Relaxed structures from a DFT study of AlHMe2 adsorbed on bare α-Al2O3(0001)

They can include metastable forms and reference structures, such as a clean host or a free molecule. Learned potentials proposed many of the starting structures, and made any amorphous part.

A slab (Al57C2H7O84), relaxed in r2SCAN+rVV10 with the first 35 atoms held:
150
Lattice="12.5758 0 0 -6.2879 10.891 0 0 0 28" pbc="T T F"
Al 0.001 0 5
Al 8.085 1.556 5
Al 3.594 3.112 5
Al -0.897 4.668 5
Al 7.187 6.224 5
Al 2.696 7.78 5
Al -1.796 9.335 5
O 11.002 0.59 5.137
O 1.299 1.069 5.137
O 3.871 1.453 5.137
O 6.511 2.146 5.137
O 9.383 2.625 5.137
O -0.621 3.009 5.137
O 2.019 3.702 5.137
O 4.892 4.181 5.137
O 7.464 4.565 5.137
O -2.472 5.258 5.137
O 0.401 5.737 5.137
O 2.972 6.121 5.137
O 5.612 6.814 5.137
O -4.091 7.293 5.137
O -1.519 7.677 5.137
O 1.121 8.369 5.137
O 3.994 8.848 5.137
O 6.565 9.233 5.137
O -3.37 9.925 5.137
O -0.498 10.404 5.137
O 2.074 10.789 5.137
Al 5.391 1.038 6.002
Al 0.899 2.594 6.002
Al 8.984 4.149 6.002
Al 4.492 5.705 6.002
Al 0.001 7.261 6.002
Al -4.49 8.817 6.002
Al 3.594 10.373 6.002
Al 2.694 0.516 6.284
Al 10.78 2.073 6.285
Al 6.291 3.632 6.285
Al 1.797 5.187 6.273
Al -2.696 6.745 6.284
Al 5.394 8.299 6.284
Al 0.897 9.855 6.285
O 4.282 0.059 7.291
O 6.796 0.559 7.294
O 9.594 0.938 7.294
O -0.219 1.615 7.288
O 2.302 2.107 7.271
O 5.111 2.485 7.279
O 7.867 3.172 7.294
O 10.377 3.668 7.278
O 0.607 4.041 7.268
O 3.385 4.728 7.269
O 5.899 5.226 7.287
O 8.69 5.599 7.289
O -1.123 6.29 7.269
O 1.401 6.79 7.268
O 4.213 7.163 7.271
O 6.974 7.844 7.279
O -3.093 8.341 7.279
O -0.288 8.719 7.287
O 2.481 9.407 7.278
O 4.997 9.902 7.29
O -4.777 10.265 7.279
Al 3.602 3.103 8.144
Al -0.91 4.666 8.143
Al 2.699 7.791 8.143
Al 8.086 1.556 8.195
Al 7.19 6.237 8.19
Al -1.809 9.331 8.193
Al -6.276 10.883 8.192
Al 5.398 1.022 8.591
Al 0.883 2.566 8.594
Al 8.968 4.15 8.59
Al 4.525 5.704 8.591
Al -0.016 7.291 8.592
Al -4.49 8.818 8.586
Al 3.603 10.386 8.589
O 2.205 3.587 9.406
O 0.204 5.636 9.399
O 2.983 6.337 9.405
O 8.386 0.097 9.508
O 11.18 0.493 9.509
O 1.113 0.954 9.461
O 3.886 1.651 9.473
O 6.674 2.025 9.506
O 9.199 2.544 9.506
O -0.606 3.24 9.479
O 4.688 4.079 9.482
O 7.458 4.768 9.508
O -2.309 5.146 9.472
O 5.804 6.708 9.463
O 8.299 7.205 9.492
O -1.526 7.897 9.461
O 1.313 8.244 9.477
O 3.815 8.763 9.473
O 6.584 9.437 9.492
O -3.203 9.809 9.493
O -0.67 10.299 9.512
Al 1.791 5.19 10.16
Al 2.688 0.52 10.482
Al 10.816 2.095 10.513
Al 6.258 3.647 10.51
Al -2.689 6.748 10.479
Al 5.394 8.295 10.477
Al 0.898 9.813 10.515
Al 3.578 3.096 10.716
Al -0.898 4.69 10.716
Al 2.709 7.771 10.714
Al 0.016 0.048 10.79
Al 8.087 1.556 10.779
Al 7.146 6.215 10.786
Al -1.764 9.299 10.791
O 6.97 0.431 11.646
O 9.619 1.152 11.646
O 2.443 2.027 11.57
O 5.079 2.702 11.638
O 7.673 3.086 11.644
O -1.989 3.589 11.639
O 0.686 4.31 11.575
O 3.132 4.653 11.587
O 8.692 5.806 11.627
O -1.266 6.207 11.564
O 1.586 6.591 11.563
O 4.209 7.331 11.569
O 6.776 7.749 11.641
O -2.914 8.217 11.64
O 2.309 9.266 11.639
O 5.175 9.797 11.627
O -4.761 10.484 11.643
O -2.187 10.847 11.629
Al 5.392 1.038 11.723
O -0.333 1.597 11.654
Al 8.989 4.148 11.725
O 5.982 5.135 11.659
Al -4.492 8.817 11.706
O -0.248 8.825 11.66
Al 3.591 10.373 11.715
Al 4.437 5.73 12.112
Al 0.949 2.64 12.152
Al 0.006 7.192 12.158
Al 1.816 5.184 12.833
H 0.482 6.345 13.623
C 1.41 3.372 14.088
C 3.394 5.931 14.064
H 4.501 5.803 14.154
H 0.726 2.513 14.266
H 3.238 6.992 14.263
H 2.367 3.042 14.492
H 0.96 4.083 14.793
H 3.114 5.374 14.964

A slab (Al57C2H7O84), relaxed in r2SCAN+rVV10 with the first 35 atoms held:
150
Lattice="12.5758 0 0 -6.2879 10.891 0 0 0 28" pbc="T T F"
Al 0.001 0 5
Al 8.085 1.556 5
Al 3.594 3.112 5
Al -0.897 4.668 5
Al 7.187 6.224 5
Al 2.696 7.78 5
Al -1.796 9.335 5
O 11.002 0.59 5.137
O 1.299 1.069 5.137
O 3.871 1.453 5.137
O 6.511 2.146 5.137
O 9.383 2.625 5.137
O -0.621 3.009 5.137
O 2.019 3.702 5.137
O 4.892 4.181 5.137
O 7.464 4.565 5.137
O -2.472 5.258 5.137
O 0.401 5.737 5.137
O 2.972 6.121 5.137
O 5.612 6.814 5.137
O -4.091 7.293 5.137
O -1.519 7.677 5.137
O 1.121 8.369 5.137
O 3.994 8.848 5.137
O 6.565 9.233 5.137
O -3.37 9.925 5.137
O -0.498 10.404 5.137
O 2.074 10.789 5.137
Al 5.391 1.038 6.002
Al 0.899 2.594 6.002
Al 8.984 4.149 6.002
Al 4.492 5.705 6.002
Al 0.001 7.261 6.002
Al -4.49 8.817 6.002
Al 3.594 10.373 6.002
Al 2.685 0.521 6.276
Al 10.784 2.076 6.287
Al 6.294 3.636 6.284
Al 1.795 5.19 6.286
Al -2.698 6.736 6.282
Al 5.391 8.297 6.287
Al 0.907 9.85 6.281
O 4.289 0.055 7.283
O 6.796 0.565 7.292
O 9.604 0.931 7.278
O -0.207 1.62 7.278
O 2.318 2.117 7.292
O 5.096 2.488 7.283
O 7.855 3.152 7.3
O 10.375 3.674 7.274
O 0.617 4.051 7.282
O 3.373 4.742 7.279
O 5.889 5.224 7.277
O 8.687 5.587 7.27
O -1.113 6.298 7.279
O 1.401 6.8 7.283
O 4.203 7.159 7.283
O 6.966 7.841 7.283
O -3.096 8.328 7.266
O -0.286 8.74 7.297
O 2.483 9.401 7.282
O 4.998 9.891 7.281
O -4.775 10.266 7.276
Al 8.123 1.539 8.196
Al 3.589 3.154 8.184
Al -0.908 4.676 8.176
Al 7.185 6.211 8.179
Al 2.702 7.788 8.186
Al -1.824 9.301 8.153
Al 6.284 10.887 8.174
Al 5.4 1.044 8.481
Al 0.883 2.618 8.613
Al 8.977 4.148 8.599
Al 4.493 5.72 8.599
Al 0.014 7.269 8.597
Al -4.515 8.781 8.608
Al 3.614 10.37 8.601
O 1.129 0.958 9.438
O -0.638 3.236 9.435
O 8.306 7.162 9.438
O -3.176 9.807 9.416
O 8.389 0.11 9.475
O 11.196 0.478 9.474
O 3.912 1.626 9.495
O 9.182 2.52 9.485
O 2.221 3.559 9.496
O 4.693 4.092 9.474
O 7.459 4.759 9.481
O -2.306 5.157 9.474
O 0.22 5.654 9.465
O 2.977 6.331 9.487
O 5.79 6.707 9.472
O -1.5 7.925 9.463
O 1.301 8.281 9.491
O 3.828 8.756 9.49
O 6.603 9.474 9.498
O 6.594 1.989 9.557
O -0.699 10.436 9.603
Al 2.672 0.482 10.201
Al 10.841 2.076 10.487
Al 6.27 3.661 10.52
Al 1.78 5.177 10.5
Al -2.719 6.757 10.485
Al 5.435 8.312 10.501
Al 0.948 9.853 10.54
Al -0.885 4.666 10.748
Al 0.049 0.019 10.793
Al 8.143 1.553 10.813
Al 3.552 3.128 10.81
Al 7.191 6.248 10.757
Al 2.716 7.777 10.766
Al -1.825 9.298 10.775
Al 5.477 1.045 11.088
O 4.076 0.043 11.592
O 6.995 0.445 11.617
O 9.661 1.134 11.643
O -0.321 1.564 11.559
O 5.087 2.656 11.58
O 7.697 3.091 11.622
O -2.009 3.564 11.622
O 0.629 4.235 11.569
O 6.063 5.132 11.635
O 8.702 5.812 11.631
O -1.3 6.206 11.605
O 1.576 6.686 11.631
O 4.232 7.374 11.636
O 6.819 7.773 11.581
O -2.978 8.251 11.576
O -0.29 8.919 11.63
O 2.34 9.303 11.648
O 2.414 1.976 11.722
O 3.193 4.649 11.659
O 5.222 9.801 11.655
O -4.652 10.472 11.724
Al 8.994 4.159 11.797
Al 4.493 5.719 11.823
Al 0 7.26 11.814
Al 3.642 10.369 11.829
Al 0.782 2.684 12.33
Al -4.501 8.698 12.32
Al 2.807 0.563 12.782
H -4.447 8.855 13.897
C 0.732 2.62 14.278
C 3.323 0.528 14.631
H -0.138 3.219 14.575
H 0.568 1.627 14.704
H 1.6 3.055 14.781
H -2.25 10.605 14.781
H 3.82 1.464 14.902
H 2.496 0.373 15.322

A slab (Al57C2H7O84), relaxed in r2SCAN+rVV10 with the first 35 atoms held:
150
Lattice="12.5758 0 0 -6.2879 10.891 0 0 0 28" pbc="T T F"
Al 0.001 0 5
Al 8.085 1.556 5
Al 3.594 3.112 5
Al -0.897 4.668 5
Al 7.187 6.224 5
Al 2.696 7.78 5
Al -1.796 9.335 5
O 11.002 0.59 5.137
O 1.299 1.069 5.137
O 3.871 1.453 5.137
O 6.511 2.146 5.137
O 9.383 2.625 5.137
O -0.621 3.009 5.137
O 2.019 3.702 5.137
O 4.892 4.181 5.137
O 7.464 4.565 5.137
O -2.472 5.258 5.137
O 0.401 5.737 5.137
O 2.972 6.121 5.137
O 5.612 6.814 5.137
O -4.091 7.293 5.137
O -1.519 7.677 5.137
O 1.121 8.369 5.137
O 3.994 8.848 5.137
O 6.565 9.233 5.137
O -3.37 9.925 5.137
O -0.498 10.404 5.137
O 2.074 10.789 5.137
Al 5.391 1.038 6.002
Al 0.899 2.594 6.002
Al 8.984 4.149 6.002
Al 4.492 5.705 6.002
Al 0.001 7.261 6.002
Al -4.49 8.817 6.002
Al 3.594 10.373 6.002
Al 2.693 0.513 6.286
Al 10.78 2.075 6.29
Al 6.293 3.624 6.282
Al 1.789 5.187 6.287
Al -2.687 6.746 6.282
Al 5.394 8.307 6.277
Al 0.898 9.857 6.286
O 4.283 0.079 7.278
O 6.79 0.576 7.281
O 9.594 0.932 7.281
O -0.219 1.613 7.29
O 2.289 2.103 7.277
O 5.093 2.521 7.308
O 7.869 3.177 7.28
O 10.388 3.668 7.281
O 0.613 4.04 7.285
O 3.391 4.719 7.296
O 5.891 5.239 7.274
O 8.709 5.596 7.263
O -1.097 6.286 7.274
O 1.424 6.779 7.296
O 4.199 7.156 7.285
O 6.956 7.834 7.27
O -3.087 8.343 7.273
O -0.278 8.715 7.28
O 2.477 9.404 7.277
O 4.991 9.894 7.279
O -4.788 10.263 7.286
Al 7.221 6.222 8.117
Al 8.091 1.561 8.181
Al 3.544 3.081 8.183
Al -0.897 4.669 8.183
Al 2.694 7.811 8.19
Al -1.79 9.343 8.176
Al 6.277 10.882 8.193
Al 4.501 5.719 8.489
Al 5.394 1.047 8.596
Al 0.877 2.574 8.603
Al 9 4.142 8.614
Al 0.007 7.253 8.593
Al -4.485 8.839 8.618
Al 3.591 10.385 8.593
O 7.443 4.78 9.434
O -2.272 5.154 9.447
O 8.283 7.193 9.416
O -3.167 9.837 9.439
O 8.367 0.109 9.481
O 11.173 0.462 9.499
O 1.111 0.952 9.486
O 3.896 1.703 9.493
O 6.686 2.053 9.486
O 9.202 2.515 9.474
O -0.622 3.205 9.498
O 2.195 3.571 9.47
O 0.226 5.631 9.485
O 3.053 6.278 9.535
O 5.754 6.692 9.527
O -1.499 7.885 9.463
O 1.314 8.243 9.48
O 3.799 8.76 9.467
O 6.553 9.406 9.486
O -0.672 10.321 9.477
O 4.75 4.243 9.622
Al 2.673 0.467 10.508
Al 10.774 2.073 10.505
Al 6.343 3.621 10.503
Al 1.758 5.153 10.523
Al -2.686 6.766 10.462
Al 5.377 8.317 10.491
Al 0.894 9.865 10.481
Al 7.262 6.244 10.631
Al 8.103 1.574 10.768
Al 3.567 3.084 10.815
Al -0.94 4.66 10.773
Al 2.692 7.79 10.797
Al -1.827 9.329 10.76
Al -6.257 10.849 10.79
Al 4.442 5.667 11.082
O 8.733 5.765 11.481
O 6.973 0.466 11.628
O 9.607 1.134 11.644
O -0.404 1.495 11.643
O 2.448 1.972 11.647
O 5.133 2.711 11.634
O 7.716 3.116 11.622
O 0.585 4.225 11.641
O 3.171 4.628 11.607
O -1.305 6.195 11.633
O 1.555 6.673 11.62
O 4.246 7.325 11.552
O -2.963 8.229 11.56
O -0.283 8.925 11.613
O 2.3 9.316 11.637
O -4.751 10.38 11.599
O -2.188 10.867 11.624
O 10.513 3.568 11.657
O 6.072 5.238 11.691
O 5.178 9.751 11.653
Al 5.396 1.043 11.782
Al 0.88 2.573 11.829
Al -0.014 7.268 11.798
O 6.873 7.623 11.806
Al 3.609 10.37 11.8
Al 8.974 4.191 12.073
Al -4.416 8.824 12.334
Al 6.503 6.339 13.18
H 7.89 4.203 13.762
H 9.013 5.669 13.884
H -4.471 8.684 13.926
C 8.004 5.274 14.059
H 4.164 6.187 14.211
H 4.768 7.829 14.285
C 5.061 6.784 14.405
H 7.917 5.184 15.146
H 5.343 6.628 15.45

A slab (Al57C2H7O84), relaxed in r2SCAN+rVV10 with the first 35 atoms held:
150
Lattice="12.5758 0 0 -6.2879 10.891 0 0 0 28" pbc="T T F"
Al 0.001 0 5
Al 8.085 1.556 5
Al 3.594 3.112 5
Al -0.897 4.668 5
Al 7.187 6.224 5
Al 2.696 7.78 5
Al -1.796 9.335 5
O 11.002 0.59 5.137
O 1.299 1.069 5.137
O 3.871 1.453 5.137
O 6.511 2.146 5.137
O 9.383 2.625 5.137
O -0.621 3.009 5.137
O 2.019 3.702 5.137
O 4.892 4.181 5.137
O 7.464 4.565 5.137
O -2.472 5.258 5.137
O 0.401 5.737 5.137
O 2.972 6.121 5.137
O 5.612 6.814 5.137
O -4.091 7.293 5.137
O -1.519 7.677 5.137
O 1.121 8.369 5.137
O 3.994 8.848 5.137
O 6.565 9.233 5.137
O -3.37 9.925 5.137
O -0.498 10.404 5.137
O 2.074 10.789 5.137
Al 5.391 1.038 6.002
Al 0.899 2.594 6.002
Al 8.984 4.149 6.002
Al 4.492 5.705 6.002
Al 0.001 7.261 6.002
Al -4.49 8.817 6.002
Al 3.594 10.373 6.002
Al 2.703 0.527 6.276
Al 10.776 2.082 6.282
Al 6.289 3.627 6.288
Al 1.796 5.187 6.287
Al -2.692 6.735 6.283
Al 5.383 8.294 6.282
Al 0.904 9.854 6.286
O 4.269 0.047 7.292
O 6.794 0.553 7.282
O 9.605 0.928 7.279
O -0.221 1.63 7.266
O 2.297 2.115 7.276
O 5.101 2.483 7.278
O 7.876 3.182 7.275
O 10.377 3.687 7.27
O 0.613 4.051 7.283
O 3.373 4.73 7.281
O 5.886 5.221 7.277
O 8.685 5.625 7.299
O -1.115 6.292 7.277
O 1.405 6.785 7.282
O 4.206 7.154 7.282
O 6.973 7.836 7.292
O -3.087 8.347 7.282
O -0.274 8.712 7.278
O 2.495 9.391 7.282
O 5.019 9.882 7.297
O -4.791 10.262 7.284
Al -0.015 0.043 8.153
Al 8.098 1.561 8.176
Al 3.593 3.119 8.175
Al -0.908 4.676 8.179
Al 7.153 6.199 8.196
Al 2.7 7.77 8.186
Al -1.757 9.319 8.181
Al -4.49 8.804 8.481
Al 5.42 1.039 8.612
Al 0.88 2.634 8.61
Al 8.986 4.155 8.599
Al 4.48 5.69 8.601
Al 0.014 7.253 8.599
Al 3.595 10.357 8.598
O 1.101 0.959 9.418
O 3.86 1.657 9.437
O 6.716 2.046 9.437
O -0.645 3.23 9.437
O 8.38 0.096 9.466
O 11.209 0.449 9.463
O 9.213 2.531 9.476
O 2.212 3.548 9.498
O 4.698 4.069 9.474
O 7.473 4.791 9.485
O -2.302 5.164 9.482
O 0.22 5.637 9.47
O 2.975 6.31 9.49
O 5.783 6.684 9.476
O -1.498 7.894 9.472
O 1.301 8.261 9.487
O 3.828 8.737 9.491
O -3.243 9.802 9.493
O -0.721 10.3 9.493
O 8.307 7.297 9.556
O 6.697 9.39 9.609
Al 2.678 0.556 10.192
Al 10.808 2.089 10.487
Al 6.258 3.577 10.486
Al 1.786 5.14 10.502
Al -2.659 6.742 10.519
Al 5.365 8.256 10.542
Al 0.9 9.874 10.501
Al 8.078 1.546 10.75
Al -0.016 0.046 10.779
Al 3.582 3.062 10.796
Al -0.876 4.651 10.757
Al 7.155 6.174 10.813
Al 2.682 7.763 10.767
Al -1.76 9.357 10.802
Al -4.529 8.737 11.091
O 6.947 0.451 11.573
O 9.618 1.136 11.606
O -0.346 1.568 11.575
O 5.108 2.609 11.559
O 7.685 3.071 11.623
O -2.011 3.562 11.632
O 0.63 4.209 11.573
O 6.034 5.069 11.643
O 8.71 5.792 11.622
O -1.281 6.187 11.634
O 1.575 6.652 11.637
O 4.192 7.326 11.649
O 6.769 7.721 11.618
O -2.938 8.271 11.577
O 2.308 9.296 11.632
O 5.174 9.795 11.631
O -4.696 10.45 11.607
O 4.1 0.033 11.703
O 2.411 1.908 11.735
O 3.183 4.582 11.657
O -0.265 8.914 11.656
Al 8.987 4.135 11.795
Al 4.466 5.666 11.83
Al 0.012 7.253 11.825
Al 3.594 10.374 11.817
Al 5.523 1.093 12.326
Al 0.79 2.668 12.344
Al 2.695 0.405 12.764
H 2.559 0.124 14.285
C 5.427 1.145 14.275
C 0.81 2.637 14.295
H 6.34 1.649 14.614
H 0.049 3.353 14.63
H 4.597 1.722 14.693
H 1.757 2.962 14.736
H 5.405 0.164 14.757
H 0.555 1.678 14.753

A slab (Al57C2H7O84), relaxed in r2SCAN+rVV10 with the first 35 atoms held:
150
Lattice="12.5758 0 0 -6.2879 10.891 0 0 0 28" pbc="T T F"
Al 0.001 0 5
Al 8.085 1.556 5
Al 3.594 3.112 5
Al -0.897 4.668 5
Al 7.187 6.224 5
Al 2.696 7.78 5
Al -1.796 9.335 5
O 11.002 0.59 5.137
O 1.299 1.069 5.137
O 3.871 1.453 5.137
O 6.511 2.146 5.137
O 9.383 2.625 5.137
O -0.621 3.009 5.137
O 2.019 3.702 5.137
O 4.892 4.181 5.137
O 7.464 4.565 5.137
O -2.472 5.258 5.137
O 0.401 5.737 5.137
O 2.972 6.121 5.137
O 5.612 6.814 5.137
O -4.091 7.293 5.137
O -1.519 7.677 5.137
O 1.121 8.369 5.137
O 3.994 8.848 5.137
O 6.565 9.233 5.137
O -3.37 9.925 5.137
O -0.498 10.404 5.137
O 2.074 10.789 5.137
Al 5.391 1.038 6.002
Al 0.899 2.594 6.002
Al 8.984 4.149 6.002
Al 4.492 5.705 6.002
Al 0.001 7.261 6.002
Al -4.49 8.817 6.002
Al 3.594 10.373 6.002
Al 2.685 0.521 6.276
Al 10.784 2.076 6.288
Al 6.294 3.636 6.284
Al 1.795 5.191 6.286
Al -2.698 6.736 6.282
Al 5.391 8.297 6.287
Al 0.907 9.85 6.282
O 4.29 0.055 7.284
O 6.796 0.565 7.292
O 9.604 0.931 7.278
O -0.207 1.62 7.278
O 2.318 2.117 7.292
O 5.096 2.488 7.282
O 7.855 3.152 7.3
O 10.376 3.674 7.275
O 0.617 4.051 7.282
O 3.373 4.742 7.277
O 5.89 5.224 7.277
O 8.687 5.587 7.27
O -1.113 6.298 7.279
O 1.401 6.8 7.283
O 4.202 7.16 7.282
O 6.966 7.841 7.283
O -3.096 8.328 7.266
O -0.286 8.74 7.297
O 2.483 9.401 7.282
O 4.998 9.891 7.281
O -4.774 10.267 7.276
Al 8.124 1.539 8.196
Al 3.589 3.154 8.181
Al -0.908 4.676 8.176
Al 7.185 6.211 8.179
Al 2.702 7.788 8.186
Al -1.824 9.301 8.153
Al 6.283 10.887 8.175
Al 5.402 1.044 8.481
Al 0.883 2.619 8.613
Al 8.978 4.148 8.599
Al 4.493 5.721 8.599
Al 0.015 7.27 8.598
Al -4.516 8.781 8.61
Al 3.614 10.37 8.602
O 1.128 0.958 9.437
O -0.637 3.237 9.437
O 8.306 7.161 9.437
O -3.175 9.809 9.418
O 8.389 0.11 9.476
O 11.196 0.478 9.475
O 3.914 1.625 9.493
O 9.183 2.52 9.486
O 2.221 3.561 9.493
O 4.693 4.091 9.472
O 7.46 4.759 9.482
O -2.306 5.157 9.476
O 0.22 5.654 9.466
O 2.976 6.332 9.487
O 5.789 6.707 9.47
O -1.5 7.926 9.463
O 1.301 8.282 9.491
O 3.829 8.756 9.49
O 6.603 9.476 9.499
O 6.596 1.989 9.557
O -0.7 10.44 9.61
Al 2.672 0.485 10.193
Al 10.842 2.075 10.487
Al 6.272 3.661 10.519
Al 1.78 5.178 10.501
Al -2.72 6.76 10.487
Al 5.436 8.312 10.502
Al 0.949 9.853 10.542
Al -0.885 4.667 10.75
Al 0.05 0.015 10.797
Al 8.145 1.553 10.813
Al 3.558 3.132 10.802
Al 7.191 6.251 10.757
Al 2.717 7.776 10.767
Al -1.826 9.298 10.779
Al 5.479 1.044 11.09
O 4.079 0.043 11.607
O 6.998 0.446 11.619
O 9.662 1.135 11.643
O -0.32 1.563 11.56
O 5.087 2.656 11.577
O 7.698 3.092 11.622
O -2.008 3.564 11.623
O 0.629 4.235 11.572
O 6.063 5.132 11.634
O 8.702 5.813 11.632
O -1.3 6.206 11.606
O 1.576 6.685 11.632
O 4.232 7.373 11.637
O 6.821 7.777 11.573
O -2.98 8.251 11.574
O -0.289 8.919 11.632
O 2.34 9.302 11.65
O 2.415 1.978 11.701
O 3.194 4.649 11.656
O 5.221 9.801 11.657
O -4.653 10.469 11.736
Al 8.995 4.16 11.795
Al 4.494 5.719 11.825
Al 0 7.26 11.816
Al 3.641 10.37 11.83
Al 0.785 2.682 12.327
Al -4.499 8.684 12.344
Al 2.795 0.576 12.764
H 3.105 0.6 14.286
C 0.796 2.582 14.276
C -4.478 8.713 14.295
H -0.089 3.135 14.616
H 7.853 7.698 14.631
H 0.703 1.578 14.702
H 1.665 3.049 14.747
H -3.517 8.967 14.749
H -5.227 9.376 14.74

A slab (Al57C2H7O84), relaxed in r2SCAN+rVV10 with the first 35 atoms held:
150
Lattice="12.5758 0 0 -6.2879 10.891 0 0 0 28" pbc="T T F"
Al 0 0 5
Al 8.09 1.56 5
Al 3.59 3.11 5
Al -0.9 4.67 5
Al 7.19 6.22 5
Al 2.7 7.78 5
Al -1.8 9.34 5
O 11 0.59 5.14
O 1.3 1.07 5.14
O 3.87 1.45 5.14
O 6.51 2.15 5.14
O 9.38 2.62 5.14
O -0.62 3.01 5.14
O 2.02 3.7 5.14
O 4.89 4.18 5.14
O 7.46 4.57 5.14
O -2.47 5.26 5.14
O 0.4 5.74 5.14
O 2.97 6.12 5.14
O 5.61 6.81 5.14
O -4.09 7.29 5.14
O -1.52 7.68 5.14
O 1.12 8.37 5.14
O 3.99 8.85 5.14
O 6.56 9.23 5.14
O -3.37 9.93 5.14
O -0.5 10.4 5.14
O 2.07 10.79 5.14
Al 5.39 1.04 6
Al 0.9 2.59 6
Al 8.98 4.15 6
Al 4.49 5.7 6
Al 0 7.26 6
Al -4.49 8.82 6
Al 3.59 10.37 6
Al 2.696 0.528 6.289
Al 10.777 2.076 6.292
Al 6.284 3.627 6.291
Al 1.796 5.187 6.292
Al -2.69 6.734 6.281
Al 5.382 8.297 6.287
Al 0.904 9.853 6.286
O 4.252 0.049 7.301
O 6.779 0.554 7.282
O 9.596 0.925 7.277
O -0.217 1.627 7.279
O 2.296 2.116 7.284
O 5.089 2.48 7.285
O 7.861 3.176 7.282
O 10.378 3.677 7.279
O 0.613 4.049 7.283
O 3.376 4.725 7.284
O 5.884 5.217 7.279
O 8.687 5.615 7.292
O -1.114 6.289 7.278
O 1.404 6.779 7.286
O 4.208 7.155 7.277
O 6.975 7.837 7.281
O -3.09 8.356 7.284
O -0.275 8.712 7.271
O 2.495 9.397 7.272
O 5.019 9.893 7.301
O -4.785 10.27 7.293
Al -0.006 0.04 8.198
Al 8.083 1.543 8.178
Al 3.583 3.112 8.188
Al -0.892 4.665 8.178
Al 7.153 6.199 8.178
Al 2.706 7.784 8.18
Al -1.753 9.326 8.157
Al -4.504 8.822 8.482
Al 5.376 1.042 8.599
Al 0.891 2.612 8.602
Al 8.97 4.124 8.611
Al 4.477 5.697 8.598
Al 0.042 7.257 8.612
Al 3.596 10.368 8.599
O 9.193 2.499 9.44
O -2.29 5.165 9.44
O -1.519 7.9 9.423
O 1.323 8.28 9.438
O 8.365 0.092 9.477
O 11.192 0.469 9.486
O 1.101 0.986 9.477
O 3.857 1.652 9.493
O 6.673 2.031 9.47
O -0.621 3.233 9.476
O 2.182 3.603 9.492
O 4.707 4.079 9.488
O 7.482 4.808 9.49
O 0.17 5.646 9.501
O 2.976 6.327 9.47
O 5.788 6.687 9.471
O 8.31 7.244 9.487
O 3.827 8.748 9.482
O -0.724 10.294 9.467
O 6.655 9.387 9.556
O -3.302 9.731 9.61
Al -2.662 6.737 10.205
Al 2.672 0.56 10.543
Al 10.751 2.126 10.485
Al 6.304 3.62 10.5
Al 1.764 5.218 10.502
Al 5.37 8.271 10.519
Al 0.896 9.821 10.49
Al -0.026 0.052 10.814
Al 8.08 1.565 10.751
Al 3.586 3.131 10.769
Al -0.933 4.707 10.801
Al 7.182 6.187 10.791
Al 2.669 7.769 10.758
Al -1.749 9.321 10.783
Al -4.538 8.889 11.095
O 6.954 0.438 11.608
O 9.598 1.146 11.623
O -0.423 1.576 11.644
O 5.103 2.689 11.633
O 7.698 3.094 11.581
O 10.489 3.606 11.563
O 3.179 4.645 11.638
O 1.534 6.684 11.57
O 4.202 7.351 11.635
O 6.834 7.746 11.576
O -2.975 8.174 11.605
O -0.265 8.849 11.58
O 2.294 9.296 11.633
O 5.152 9.788 11.623
O -4.783 10.504 11.621
O -2.189 10.845 11.634
O 2.454 2.041 11.651
O 0.583 4.287 11.658
O 6.059 5.11 11.655
O 8.764 5.777 11.669
Al 5.39 1.035 11.815
Al 0.879 2.634 11.829
Al 4.481 5.699 11.824
O -1.349 6.291 11.755
Al 3.578 10.377 11.797
Al 8.965 4.028 12.294
Al 0.122 7.315 12.349
Al -2.808 6.795 12.783
H 9.058 4.256 13.864
C 0.162 7.311 14.299
C -3.176 7.149 14.635
H 1.176 7.616 14.584
H 0.002 6.321 14.736
H 8.336 6.963 14.81
H -0.52 8 14.798
H -2.97 8.19 14.893
H -2.616 6.51 15.318
